Relaxed structures: amorphous Si50Ge29Mg21 oxide

A learned potential made each cell by melting and quenching, and DFT then relaxed it at 0 K.

A cell of the glass, with its volume free (Ge10Mg8O64Si18), relaxed in r2SCAN+rVV10:
100
Lattice="11.2461 0 0 0 11.2461 0 0 0 11.2461" pbc="T T T"
O 7.191 7.98 0.144
O 4.771 6.004 0.293
O 2.13 6.305 0.295
O 9.922 1.097 0.447
O 7.346 5.157 0.372
Ge 8.594 2.258 0.535
Mg 9.197 7.752 0.526
O 0.013 8.188 0.55
Ge 6.357 6.662 0.738
O 3.286 3.847 0.763
Ge 5.647 0.213 0.89
Mg 5.953 3.607 0.905
Si 3.364 5.473 0.93
Mg 10.933 10.164 1.054
Si 3.433 2.293 1.175
Si 1.194 7.322 1.176
Mg 2.739 10.206 1.179
O 5.018 1.859 1.298
O 7.304 0.191 1.436
O 9.175 9.571 1.414
O 7.682 2.957 1.817
O 4.612 10.385 1.758
O 2.277 8.354 1.996
O 1.113 11.15 2.005
O 9.163 6.599 2.122
O 0.581 6.337 2.311
Si 8.151 10.323 2.38
Mg 8.069 4.938 2.542
O 3.4 5.755 2.536
O 6.424 6.269 2.492
O 2.735 1.868 2.558
O 0.231 2.408 2.902
O 5.283 3.969 2.913
Si 1.304 1.187 2.977
O 10.025 4.462 2.989
Si 10.396 6.101 2.998
O 9.152 0.046 3.347
O 7.172 9.524 3.299
Ge 4.949 5.862 3.412
O 4.553 7.751 3.515
Si 2.988 8.183 3.458
Mg 5.359 9.646 3.599
Si 10.702 3.349 3.977
O 3.159 9.743 4.028
Ge 6.357 3.224 4.135
O 6.873 1.487 4.297
O 7.607 4.327 4.351
O 2.008 7.375 4.411
O 1.311 0.815 4.544
Ge 8.589 1.094 4.596
O 10.431 6.537 4.554
O 9.695 2.389 4.823
O 0.247 4.248 5.069
O 4.972 5.681 5.156
O 5.269 2.876 5.571
O 5.226 10.483 5.571
Si 10.941 5.627 5.828
Ge 3.557 10.055 5.775
Si 1.584 7.78 5.911
O 0.323 8.823 5.885
Si 1.428 0.922 6.148
Mg 6.006 1.012 6.202
O 8.199 0.549 6.278
Ge 4.649 4.397 6.296
O 2.894 0.266 6.458
O 1.006 6.42 6.53
O 2.89 8.594 6.541
O 2.957 4.395 6.552
O 0.243 0.007 6.761
O 1.221 2.348 6.809
O 9.914 5.437 6.994
Si 11.147 9.73 7.14
O 9.557 9.802 7.495
Si 8.751 11.192 7.72
Ge 1.966 3.628 7.784
O 5.479 4.554 7.797
O 6.22 1.992 8.273
O 0.77 9.174 8.407
O 7.368 10.97 8.548
O 9.64 1.012 8.59
O 1.025 4.635 8.737
Mg 10.681 5.636 8.703
O 3.024 2.621 8.836
Si 6.168 3.617 8.923
O 2.142 0.099 9.049
O 7.657 4.292 9.108
Si 6.643 0.882 9.454
Si 2.233 1.559 9.738
Si 1.4 10.018 9.656
O 0.69 2.091 9.923
Ge 10.595 1.015 10.051
O 9.416 6.133 10.15
O 5.474 3.436 10.316
O 5.51 0.159 10.369
O 7.635 1.647 10.44
Si 8.464 4.867 10.399
O 11.243 10.635 10.36
O 2.289 9.37 10.766
O 9.379 3.641 10.99
O 2.845 1.328 11.243

A cell of the glass, with its volume free (Ge11Mg7O65Si18), relaxed in r2SCAN+rVV10:
101
Lattice="10.8687 0 0 0 10.8687 0 0 0 10.8687" pbc="T T T"
O 4.068 3.272 0.139
O 1.5 1.952 0.183
O 7.053 7.915 0.166
O 9.808 8.367 0.151
O 7.491 1.85 0.253
O 6.299 4.314 0.439
Si 2.299 9.15 0.399
O 1.441 7.797 0.718
O 1.212 10.305 0.743
O 9.89 0.876 0.933
O 4.067 5.763 1
O 3.743 9.285 0.997
Si 0.649 0.866 1.103
Mg 5.602 2.281 1.082
O 1.955 4.339 1.13
Mg 5.408 10.199 1.183
O 7.473 10.33 1.18
Si 8.298 0.803 1.32
Si 9.97 4.403 1.418
Ge 10.67 7.575 1.495
O 10.68 5.827 1.566
Si 6.924 4.765 1.898
Ge 7.179 7.814 1.919
O 8.458 4.508 1.959
Si 2.959 5.218 2.074
O 4.653 1.029 2.174
O 6.476 6.23 2.302
O 10.562 3.309 2.437
O 8.841 7.699 2.421
O 0.999 1.136 2.665
O 5.99 8.858 2.722
O 7.964 1.526 2.755
O 6.128 3.649 2.807
O 2.347 6.403 2.91
O 3.64 4.203 3.146
O 0.253 7.903 3.275
Si 0.174 2.215 3.543
Ge 4.578 0.952 3.891
Si 5.007 3.965 3.976
Si 1.456 7.093 4.055
O 6.096 0.203 4.317
Mg 9.234 8.101 4.286
O 8.259 9.936 4.286
Ge 8.248 0.862 4.386
O 9.917 1.502 4.448
Ge 6.508 9.297 4.394
O 1.267 2.999 4.481
O 3.172 0.171 4.556
O 7.217 7.641 4.686
O 4.833 2.524 4.755
O 5.431 5.273 4.796
O 2.413 8.13 4.847
O 0.907 5.892 5.04
O 8.393 5.57 5.484
Ge 2.428 9.773 5.472
Ge 0.9 4.246 5.622
Ge 6.724 6.216 5.589
O 5.209 9.063 5.644
O 0.767 10.198 5.748
O 7.676 1.442 5.95
O 9.965 8.099 5.976
O 10.273 3.677 6.341
O 6.978 3.714 6.459
Ge 8.674 4.265 6.616
Si 10.722 9.235 6.732
Ge 6.225 2.068 6.867
O 2.16 4.208 6.872
O 7.296 9.692 6.907
Si 5.682 9.779 7.037
O 3.048 9.613 7.124
O 5.28 0.524 7.153
O 6.211 6.329 7.232
O 4.743 3.255 7.394
O 9.775 10.279 7.556
Ge 3.07 2.957 7.864
O 0.791 8.498 7.858
Si 8.355 9.814 8.122
Mg 6.278 4.51 8.187
Si 2.332 8.61 8.226
O 2.733 1.373 8.302
O 2.987 7.137 8.3
O 8.482 4.455 8.379
Mg 1.795 5.609 8.403
O 5.187 9.135 8.423
Mg 4.96 7.181 8.461
O 6.747 2.312 8.621
O 10.848 5.574 8.72
O 8.399 8.354 8.806
Mg 3.989 10.859 8.915
O 7.834 0.016 9.204
O 2.376 3.915 9.34
O 4.989 5.405 9.38
Si 9.596 5.031 9.484
O 2.573 9.426 9.614
Si 6.852 1.148 9.754
O 8.66 6.134 10.233
O 5.385 0.671 10.295
Si 8.51 7.742 10.277
O 9.95 3.969 10.706
Si 4.811 4.796 10.821
Si 2.374 3.271 10.853

A cell of the glass, with its volume free (Ge10Mg8O64Si18), relaxed in r2SCAN+rVV10:
100
Lattice="11.1314 0 0 0 11.1314 0 0 0 11.1314" pbc="T T T"
O 1.749 3.479 0.406
O 3.884 8.285 0.865
O 1.934 0.936 1.118
Si 2.671 4.658 1.093
O 10.841 7.404 1.161
O 9.151 9.494 1.24
O 4.145 3.915 1.254
O 1.13 9.753 1.349
O 10.008 3.637 1.428
O 6.385 9.669 1.367
Mg 0.257 2.097 1.516
O 7.165 4.23 1.633
Ge 10.732 9.013 1.895
Ge 4.806 9.219 1.996
Si 2.118 10.898 2.15
Si 8.583 3.593 2.164
Ge 5.523 4.292 2.229
Si 7.807 9.427 2.165
O 10.334 0.555 2.264
O 1.86 5.226 2.319
O 5.326 6.041 2.42
O 3.667 10.448 2.384
Mg 0.056 4.653 2.749
O 7.8 7.875 2.71
O 8.052 2.182 2.765
Ge 8.992 0.817 3.289
O 0.668 2.825 3.31
Ge 6.426 7.017 3.342
O 9.09 4.601 3.447
O 7.94 10.521 3.352
O 5.239 8.381 3.549
O 1.476 0.008 3.615
O 10.892 9.024 3.627
O 5.304 3.363 3.692
Si 0.791 9.971 4.49
O 6.939 6.064 4.684
Si 1.257 3.053 4.761
O 2.875 3.069 4.836
O 9.176 1.244 5.04
Ge 8.322 5.006 4.984
O 2.097 9.151 4.969
Si 4.429 3.401 5.056
O 0.584 4.524 5.142
Mg 4.816 8.907 5.42
O 4.983 10.761 5.388
O 0.898 7.015 5.605
O 9.578 5.971 5.733
O 11.122 10.483 5.791
O 0.769 2.029 5.932
O 7.672 3.739 5.926
O 4.709 4.695 5.936
Si 0.017 5.747 6.046
Ge 10.552 0.955 6.15
O 5.133 2.249 6.077
Si 2.058 8.001 6.104
O 3.571 7.528 6.163
Si 5.053 0.671 6.539
O 6.203 7.916 6.458
Mg 8.019 1.962 6.776
Mg 4.899 6.371 6.842
Mg 6.059 3.873 7.195
O 6.467 0.54 7.464
O 1.605 8.687 7.519
O 3.813 0.498 7.598
O 9.666 1.226 7.597
O 0.236 5.627 7.627
O 8.521 9.086 7.627
Si 7.054 8.33 7.746
O 7.267 2.918 8.339
O 5.537 5.342 8.377
O 6.067 9.348 8.591
O 7.375 7.08 8.71
O 9.646 3.988 8.788
Si 11.039 4.759 8.945
Si 6.46 10.876 8.944
O 1.163 3.731 9.017
Ge 2.282 8.707 9.095
Si 3.663 0.519 9.205
O 3.704 7.721 9.233
Ge 9.22 9.5 9.211
Si 8.224 3.484 9.518
Si 6.555 5.922 9.487
Mg 9.729 1.169 9.6
O 2.616 10.407 9.634
O 10.578 10.485 9.576
O 7.947 10.797 9.634
O 2.929 1.865 9.685
O 5.18 0.334 9.797
O 9.567 7.969 9.998
Si 1.578 2.66 10.149
O 7.572 4.856 10.103
O 11.042 5.777 10.213
O 1.075 8.214 10.227
O 0.343 1.655 10.418
O 8.563 2.345 10.551
Si 10.904 7.313 10.655
O 5.764 6.563 10.764
Ge 4.101 7.014 10.822
Mg 0.968 10.931 10.778
O 2.929 5.773 11.036

A cell of the glass, with its volume free (Ge11Mg7O65Si18), relaxed in r2SCAN+rVV10:
101
Lattice="11.4042 0 0 0 11.4042 0 0 0 11.4042" pbc="T T T"
O 5.088 3.466 0.124
O 2.587 6.419 0.063
Si 9.181 3.027 0.277
Mg 2.28 10.62 0.464
O 11.379 6.717 0.678
Si 1.478 7.347 0.713
Si 6.188 7.759 0.846
O 4.751 8.398 0.817
O 7.399 8.841 1
Mg 10.867 0.225 1.062
O 2.53 2.841 1.638
Ge 4.24 3.247 1.601
O 9.165 11.138 1.744
O 1.479 0.367 1.782
O 9.007 2.944 1.889
O 6.326 6.606 2.024
O 9.189 5.754 2.136
Ge 8.419 9.674 2.146
O 1.663 8.073 2.16
O 5.024 1.844 2.321
O 9.843 8.599 2.295
O 4.492 4.683 2.532
Si 1.871 1.684 2.61
Ge 8.662 4.302 2.939
Si 5.788 5.511 3.07
Ge 9.93 7.069 3.069
O 0.384 2.144 3.162
O 6.998 4.444 3.4
O 0.184 6.371 3.411
Si 1.319 7.574 3.693
O 7.489 9.696 3.667
Si 4.58 1.388 3.816
O 2.929 1.461 3.849
O 4.725 8.688 4.047
O 5.143 11.349 4.124
O 2.716 6.87 4.188
O 9.735 3.987 4.328
O 5.247 6.16 4.468
Ge 5.961 9.854 4.451
Ge 11.197 2.962 4.567
O 9.425 7.035 4.728
O 0.642 8.562 4.717
O 5.171 2.507 4.835
Si 4.158 7.346 4.753
O 0.845 4.237 5.086
Mg 10.748 5.617 5.191
Mg 10.537 8.298 5.947
O 10.792 1.981 5.964
Mg 2.384 4.187 6.223
O 6.304 9.833 6.151
O 3.933 7.592 6.331
Ge 5.516 2.795 6.498
O 6.673 4.089 6.706
O 10.952 6.519 6.91
O 3.92 3.243 7.121
O 9.684 9.471 7.169
O 6 1.364 7.322
O 1.57 2.55 7.286
Si 11.347 2.509 7.413
O 1.832 5.331 7.65
Si 5.716 9.815 7.646
O 10.849 4.029 7.721
O 4.193 10.384 7.727
O 5.019 5.775 7.777
Si 4.42 7.272 7.835
Si 0.246 5.483 7.899
Si 6.373 4.968 8.058
O 5.641 8.295 8.201
Ge 2.878 2.641 8.527
O 1.696 10.14 8.547
O 8.262 1.525 8.638
O 11.024 1.476 8.602
O 7.555 5.925 8.551
O 6.668 10.697 8.628
Si 6.758 0.899 8.68
Si 9.49 9.261 8.708
Si 3.164 10.804 8.911
O 3.17 1.015 8.978
O 3.34 7.33 9.005
O 6.011 3.869 9.177
O 8.231 8.371 9.174
O 10.835 8.539 9.397
Ge 9.655 0.914 9.491
O 0.262 5.805 9.523
Mg 2.461 5.624 9.637
O 9.429 10.632 9.633
O 2.769 3.714 9.806
Si 7.784 6.967 9.794
Ge 0.678 9.624 9.882
O 6.096 1.462 10.059
O 3.544 10.274 10.387
Si 6.236 3.019 10.515
O 8.988 6.378 10.686
Mg 3.681 8.228 10.689
O 6.495 7.027 10.776
Ge 10.558 5.762 10.893
O 0.479 10.993 10.922
O 7.731 3.338 11.055
O 1.63 8.714 11.147
O 9.769 1.574 11.151
O 10.341 4.073 11.27

A cell of the glass, with its volume free (Ge10Mg8O64Si18), relaxed in r2SCAN+rVV10:
100
Lattice="11.1675 0 0 0 11.1675 0 0 0 11.1675" pbc="T T T"
O 9.505 2.029 0.079
Ge 8.118 3.188 0.149
Mg 8.208 6.189 0.074
O 5.661 9.25 0.06
O 2.525 9.76 0.063
Si 3.421 2.037 0.597
Ge 2.466 8.096 0.642
O 4.589 0.935 0.714
Si 5.599 7.765 0.734
Si 6.185 0.861 0.796
O 6.871 2.291 1.007
O 8.487 4.6 0.977
O 4.037 7.502 1.136
Ge 10.616 0.35 1.7
O 1.295 7.934 1.929
O 2.951 2.613 2.01
O 9.115 10.722 1.964
O 6.536 11.073 2.017
O 6.412 7.74 2.164
O 0.981 11.051 2.406
O 10.606 1.744 2.901
Si 7.82 11.018 2.993
O 10.486 6.396 3.167
O 9.221 3.937 3.471
Ge 0.578 7.63 3.497
O 8.161 1.337 3.602
Si 3.104 2.363 3.586
Ge 6.237 8.591 3.717
Si 9.373 2.369 3.83
O 7.653 9.626 3.772
O 3.043 0.725 3.883
Ge 1.158 0.869 3.892
O 10.783 9.005 4.041
O 4.441 3.088 4.071
Si 9.74 5.34 4.146
O 4.583 9.015 4.068
O 1.596 2.604 4.206
O 5.99 0.299 4.736
O 1.7 7.229 4.785
O 6.089 5.019 4.982
O 8.516 5.943 4.996
Mg 4.169 10.728 4.96
O 6.577 7.634 5.133
O 0.387 0.108 5.226
O 10.895 4.933 5.245
Si 5.184 3.745 5.348
O 9.743 2.307 5.415
Mg 3.5 7.982 5.378
Si 10.674 9.878 5.432
Si 7.036 6.193 5.637
O 9.246 10.154 6.009
Si 6.116 1.049 6.111
O 6.207 2.695 6.059
O 2.952 9.771 6.223
Ge 10.491 3.601 6.301
O 3.938 4.107 6.339
O 4.35 6.694 6.534
Mg 0.852 7.117 6.604
O 0.376 9.075 6.562
O 4.537 0.749 6.693
O 0.768 3.116 7.088
O 7.096 0.576 7.286
Si 4.022 5.387 7.345
O 7.03 6.141 7.268
Ge 1.771 9.715 7.533
O 9.393 4.154 7.591
Mg 8.431 10.327 7.693
O 10.79 6.424 7.77
O 2.119 8.008 7.958
Si 4.296 0.48 8.268
O 2.707 5.63 8.296
Mg 7.554 4.624 8.36
O 5.074 4.661 8.526
O 2.744 0.145 8.587
Si 10.167 5.304 8.643
Si 0.949 3.132 8.704
O 2.54 3.028 8.836
Mg 6.248 7.324 8.78
O 5.058 10.383 8.875
Mg 7.278 1.432 8.988
O 4.986 1.814 8.969
O 7.268 9.119 8.992
O 0.731 10.136 8.977
O 9.075 0.487 9.08
Si 2.872 7.098 9.082
O 0.225 1.789 9.273
Ge 4.168 3.358 9.321
O 4.391 7.481 9.278
O 0.142 4.37 9.388
O 8.873 5.715 9.514
O 7.484 3.203 9.662
Si 6.223 9.943 9.902
Si 10.158 1.102 10.058
Ge 1.736 10.955 10.21
O 6.763 0.231 10.528
O 1.987 7.082 10.458
O 6.463 6.838 10.874
O 2.197 1.311 11.002
O 4.035 3.383 11.041
O 11.008 0.073 11.115

A cell of the glass, with its volume free (Ge11Mg7O65Si18), relaxed in r2SCAN+rVV10:
101
Lattice="11.3472 0 0 0 11.3472 0 0 0 11.3472" pbc="T T T"
O 6.165 6.306 0.04
O 1.551 3.719 0.132
O 5.494 0.67 0.18
O 10.519 2.349 0.194
Si 11.255 3.798 0.176
Ge 4.099 1.718 0.538
O 6.434 3.111 0.599
Si 9.388 8.492 0.557
O 8.234 9.695 0.592
O 8.311 0.933 0.677
O 4.104 7.66 0.838
O 10.826 9.125 0.825
O 2.857 0.616 0.99
O 8.26 4.959 1.033
Si 0.203 10.555 1.086
Si 9.66 1.529 1.328
O 10.995 4.487 1.621
O 10.53 0.257 1.827
Mg 7.125 6.396 1.791
O 3.964 2.879 1.902
O 8.767 7.73 1.917
Mg 2.192 3.924 2.039
O 1.439 10.23 2.049
Si 4.575 8.439 2.141
O 4.102 9.939 2.083
Ge 7.766 9.245 2.238
Ge 9.32 4.363 2.271
O 6.252 8.397 2.26
Si 2.866 10.974 2.311
Mg 5.74 3.617 2.434
O 9.256 2.582 2.487
O 2.067 5.733 2.482
O 5.628 5.508 2.815
O 4.159 7.655 3.483
O 8.252 10.2 3.583
O 3.102 0.328 3.695
O 1.816 2.888 3.697
O 8.954 5.206 3.694
Mg 3.648 2.09 3.909
Si 4.849 6.263 4.019
Ge 1.994 6.109 4.124
O 10.796 9.455 4.212
O 5.428 2.866 4.25
O 1.421 7.694 4.52
Si 9.551 10.383 4.598
O 9.934 0.601 4.725
O 3.582 5.548 4.775
O 7.835 2.175 4.95
Ge 0.813 3.3 5.02
O 0.762 5.074 5.049
O 6.044 6.662 5.044
O 10.379 3.125 5.147
Mg 10.117 5.486 5.159
Si 0.095 8.314 5.24
Si 9.318 1.897 5.473
Si 6.338 2.519 5.56
O 10.322 7.274 5.642
O 9.07 9.981 6.09
O 5.694 1.331 6.392
O 1.485 2.591 6.489
O 6.662 3.85 6.489
O 6.661 8.985 6.546
O 0.661 9.151 6.519
Ge 5.95 7.354 6.621
O 9.243 1.726 7.113
O 4.309 7.617 7.083
Si 8.024 9.545 7.2
Mg 5.533 11.145 7.43
O 6.978 6.373 7.628
O 10.789 4.015 7.762
O 7.514 10.935 7.941
Ge 6.761 4.657 8.019
Ge 0.953 3.15 8.054
Si 0.992 9.268 8.076
O 8.624 8.601 8.32
O 10.016 6.361 8.397
O 4.533 9.944 8.411
O 1.025 10.854 8.426
Ge 8.579 0.904 8.501
O 2.317 8.486 8.514
Si 3.937 8.483 8.45
O 2.144 4.256 8.722
Si 9.927 4.838 8.873
O 8.359 4.41 8.978
Si 9.81 7.808 9.047
O 11.154 8.658 9.007
O 9.936 0.222 9.337
O 0.674 1.926 9.255
O 5.724 4.355 9.316
Si 0.216 0.38 9.511
O 7.447 1.769 9.518
O 4.52 7.537 9.634
Ge 2.911 4.037 10.271
O 10.687 4.641 10.284
O 3.738 2.513 10.362
O 9.359 7.579 10.596
Mg 7.017 4.646 10.821
O 3.625 5.413 11
Si 4.657 6.703 10.996
O 0.564 11.203 10.99
Ge 6.94 1.614 11.223
